Relaxed surfaces of UCo2B2 (I4/mmm)

Miller indices refer to the conventional cell with roughly a = 3.5 Å, c = 8.9 Å. A slab's termination, or an adsorbate's site, needn't be the most stable one. Unless it was free, the lattice is the bulk crystal's, which may come from another functional.

A (001) slab (8 B, 8 Co and 4 U atoms), relaxed in PBEsol with the first 8 atoms held:
20
Lattice="3.5334 0 0 0 3.5334 0 0 0 31.542" pbc="T T F"
B 0 0 13.007
Co 1.767 0 14.136
Co 0 1.767 14.136
B 1.767 1.767 15.264
U 0 0 16.278
B 1.767 1.767 17.291
Co 1.767 0 18.42
Co 0 1.767 18.42
U 0 0 7.838
B 1.767 1.767 8.756
Co 1.767 0 9.844
Co 0 1.767 9.844
B 0 0 11.063
U 1.767 1.767 12.02
B 0 0 19.529
U 1.767 1.767 20.558
B 0 0 21.641
Co 1.767 0 22.664
Co 0 1.767 22.664
B 1.767 1.767 23.436

A (103) slab (12 B, 12 Co and 6 U atoms), relaxed in PBEsol:
30
Lattice="3.5334 0 0 -1.7667 6.8149 0 0 0 27.6361" pbc="T T F"
Co 1.767 1.43 8.071
B 0 6.159 8.133
U 1.767 4.175 8.259
B 0 2.211 8.664
Co 1.767 6.736 8.811
Co 0 5.425 10.021
B 0 3.361 10.111
U 1.767 1.35 10.491
B 1.767 6.133 10.825
Co 1.767 4.033 11.034
Co 0 2.675 12.174
B 0 0.59 12.381
U 0 5.388 12.723
B 1.767 3.386 13.028
Co 1.767 1.29 13.259
Co 1.767 6.734 14.377
B 1.767 4.637 14.608
U 0 2.635 14.913
B 1.767 0.619 15.255
Co 0 5.348 15.462
Co 1.767 3.991 16.602
B 1.767 1.891 16.811
U 1.767 6.673 17.145
B 0 4.663 17.525
Co 0 2.598 17.615
Co 1.767 1.287 18.825
B 0 5.813 18.972
U 1.767 3.848 19.377
B 0 1.864 19.503
Co 1.767 6.594 19.566

A (116) slab (18 B, 18 Co and 9 U atoms), relaxed in PBEsol:
45
Lattice="4.997 0 0 0 8.6333 0 0 0 26.0579" pbc="T T F"
B 0 2.849 8.006
U 0 8.624 8.246
Co 1.217 4.373 8.316
Co 3.78 4.373 8.316
B 0 6.012 8.558
B 2.498 0.452 9.029
Co 1.273 2.061 9.25
Co 3.724 2.061 9.25
U 2.498 6.465 9.187
B 2.498 3.75 9.745
B 0 6.909 10.193
U 0 4.269 10.571
Co 1.259 8.543 10.581
Co 3.738 8.543 10.581
B 0 1.538 10.822
B 2.498 4.764 11.409
U 2.498 2.085 11.784
Co 1.265 6.409 11.785
Co 3.732 6.409 11.785
B 2.498 8.067 12.221
B 0 2.6 12.716
Co 1.254 4.23 13.029
Co 3.742 4.23 13.029
U 0 8.546 13.029
B 0 5.859 13.342
B 2.498 0.393 13.837
Co 1.265 2.05 14.273
Co 3.732 2.05 14.273
U 2.498 6.374 14.274
B 2.498 3.695 14.649
B 0 6.921 15.235
U 0 4.19 15.486
Co 1.259 8.55 15.477
Co 3.738 8.55 15.477
B 0 1.55 15.865
B 2.498 4.709 16.313
Co 1.273 6.398 16.808
Co 3.724 6.398 16.808
U 2.498 1.994 16.871
B 2.498 8.007 17.029
B 0 2.447 17.5
Co 1.217 4.086 17.742
Co 3.78 4.086 17.742
U 0 8.468 17.812
B 0 5.61 18.052

A (105) slab (28 B, 28 Co and 14 U atoms), relaxed in PBEsol:
70
Lattice="3.5334 0 0 0 19.6348 0 0 0 26.2126" pbc="T T F"
U 0 0.023 8.003
B 1.767 1.928 8.041
B 0 12.107 8.131
Co 0 14.06 8.386
Co 1.767 3.976 8.498
Co 1.767 12.393 8.795
Co 0 2.349 8.853
B 0 4.69 9.216
U 1.767 6.637 9.167
B 1.767 14.508 9.231
U 0 16.484 9.231
B 0 8.668 9.491
Co 0 10.694 9.474
B 1.767 18.453 9.582
Co 1.767 0.847 9.808
Co 1.767 9.107 10.283
B 1.767 11.131 10.346
Co 0 18.911 10.562
B 0 1.418 10.768
U 1.767 3.466 10.835
B 0 5.517 10.841
U 0 13.245 10.786
B 1.767 15.311 10.909
Co 0 7.58 11.151
Co 1.767 17.361 11.316
Co 1.767 5.998 11.876
Co 0 15.774 11.932
B 1.767 8.114 12.106
U 0 10.157 12.208
U 1.767 0.241 12.445
B 0 17.831 12.356
B 0 2.281 12.49
B 1.767 12.174 12.562
Co 0 4.4 12.726
Co 1.767 14.208 12.725
Co 1.767 2.797 13.487
Co 0 12.624 13.487
B 1.767 4.917 13.722
B 0 14.658 13.65
U 0 6.956 13.768
B 1.767 9.002 13.856
U 1.767 16.675 14.004
B 0 18.718 14.107
Co 0 1.199 14.336
Co 1.767 11.058 14.281
Co 0 9.471 14.897
Co 1.767 19.253 15.062
B 0 11.522 15.304
B 1.767 1.68 15.371
U 0 3.732 15.378
B 1.767 5.779 15.445
U 1.767 13.587 15.427
Co 1.767 7.922 15.651
B 0 15.701 15.867
Co 0 17.725 15.929
Co 0 6.351 16.404
B 0 8.38 16.63
Co 1.767 16.138 16.739
B 1.767 18.164 16.722
U 0 0.56 17.045
B 1.767 2.508 16.996
U 1.767 10.348 16.982
B 0 12.324 16.981
Co 1.767 4.849 17.359
Co 0 14.439 17.418
Co 0 3.222 17.714
Co 1.767 12.773 17.826
B 1.767 14.725 18.081
B 0 5.269 18.172
U 1.767 7.174 18.21

A (114) slab (14 B, 14 Co and 7 U atoms), relaxed in PBEsol with the first 15 atoms held:
35
Lattice="4.997 0 0 2.4985 6.5819 0 0 0 26.0337" pbc="T T F"
Co 1.249 1.337 11.006
Co 3.748 1.337 11.006
B 4.997 3.02 11.05
B 2.498 6.236 10.962
U 2.498 3.679 11.819
B 4.997 4.339 12.588
Co 3.748 6.022 12.632
Co 6.246 6.022 12.632
B 2.498 1.123 12.676
U 4.997 1.783 13.445
B 2.498 2.442 14.215
Co 3.748 4.125 14.258
Co 6.246 4.125 14.258
B 2.498 5.808 14.302
U 4.997 6.468 15.071
B 4.997 3.813 8.01
Co 3.767 5.343 7.994
Co 6.227 5.343 7.994
B 2.498 0.297 8.052
U 4.997 1.044 8.529
B 2.498 1.553 9.338
Co 1.277 3.229 9.365
Co 3.72 3.229 9.365
B 2.498 4.97 9.505
U 4.997 5.601 10.236
B 4.997 0.552 15.834
Co 1.256 2.27 15.864
Co 3.741 2.27 15.864
B 4.997 3.953 15.953
U 2.498 4.564 16.82
Co 1.322 0.282 17.389
Co 3.675 0.282 17.389
B 4.997 5.108 17.38
B 2.498 1.956 17.482
U 4.997 2.448 18.111

A (102) slab (16 B, 16 Co and 8 U atoms), relaxed in PBEsol:
40
Lattice="3.5334 0 0 0 11.1061 0 0 0 26.3965" pbc="T T F"
B 0 4.321 8.005
U 1.767 2.374 8.441
Co 1.767 4.869 8.691
Co 1.767 10.737 8.718
B 0 0.48 9.181
B 1.767 8.708 9.208
U 0 6.639 9.517
Co 0 9.404 9.748
Co 0 3.887 10.015
B 0 1.877 10.417
B 1.767 4.763 10.687
Co 1.767 8.25 11.148
U 1.767 11.073 11.132
Co 1.767 2.696 11.195
B 1.767 6.27 11.748
B 0 9.105 11.792
Co 0 7.118 12.477
Co 0 1.608 12.556
U 0 4.404 12.599
B 0 10.701 13.138
B 1.767 2.451 13.259
Co 1.767 0.438 13.84
U 1.767 8.748 13.797
Co 1.767 6.033 13.919
B 1.767 4.046 14.604
B 0 6.881 14.648
Co 0 4.901 15.248
Co 0 10.455 15.201
U 0 2.078 15.264
B 0 8.388 15.709
B 1.767 0.168 15.979
Co 1.767 9.264 16.381
Co 1.767 3.747 16.648
U 1.767 6.513 16.88
B 1.767 1.565 17.216
B 0 4.443 17.189
Co 0 2.414 17.678
Co 0 8.282 17.706
U 0 10.777 17.956
B 1.767 8.831 18.392

A (001) slab (32 B, 32 Co and 16 U atoms), relaxed in PBEsol:
80
Lattice="3.5334 0 0 0 14.1336 0 0 0 32.5554" pbc="T T F"
U 0 0 7.908
U 0 10.601 7.908
B 1.767 12.367 8.795
B 1.767 1.68 8.867
B 1.767 8.92 8.867
B 1.767 5.3 9.092
Co 0 1.725 9.835
Co 1.767 3.496 9.814
Co 1.767 7.104 9.814
Co 0 8.875 9.835
Co 0 5.3 9.853
Co 1.767 10.643 9.93
Co 0 12.367 9.918
Co 1.767 14.091 9.93
B 0 3.516 10.873
B 0 7.085 10.873
B 0 0.012 11.071
B 0 10.589 11.071
U 1.767 1.8 12.009
U 1.767 5.3 11.964
U 1.767 8.801 12.009
U 1.767 12.367 12.072
B 0 0.03 12.997
B 0 3.552 13.015
B 0 7.048 13.015
B 0 10.57 12.997
Co 1.767 0.02 14.148
Co 0 1.788 14.137
Co 1.767 3.55 14.119
Co 0 5.3 14.122
Co 1.767 7.05 14.119
Co 0 8.812 14.137
Co 1.767 10.58 14.148
Co 0 12.367 14.147
B 1.767 1.791 15.286
B 1.767 5.3 15.273
B 1.767 8.809 15.286
B 1.767 12.367 15.296
U 0 0.012 16.278
U 0 3.546 16.278
U 0 7.054 16.278
U 0 10.589 16.278
B 1.767 1.791 17.27
B 1.767 5.3 17.282
B 1.767 8.809 17.27
B 1.767 12.367 17.259
Co 1.767 0.02 18.407
Co 0 1.788 18.419
Co 1.767 3.55 18.436
Co 0 5.3 18.433
Co 1.767 7.05 18.436
Co 0 8.812 18.419
Co 1.767 10.58 18.407
Co 0 12.367 18.409
B 0 3.552 19.54
B 0 7.048 19.54
B 0 0.03 19.558
B 0 10.57 19.558
U 1.767 1.8 20.546
U 1.767 8.801 20.546
U 1.767 12.367 20.484
U 1.767 5.3 20.591
B 0 0.012 21.484
B 0 10.589 21.484
B 0 3.516 21.683
B 0 7.085 21.683
Co 1.767 10.643 22.626
Co 0 12.367 22.637
Co 1.767 14.091 22.626
Co 0 1.725 22.721
Co 1.767 3.496 22.741
Co 0 5.3 22.702
Co 1.767 7.104 22.741
Co 0 8.875 22.721
B 1.767 5.3 23.463
B 1.767 1.68 23.689
B 1.767 8.92 23.689
B 1.767 12.367 23.76
U 0 0 24.648
U 0 10.601 24.648
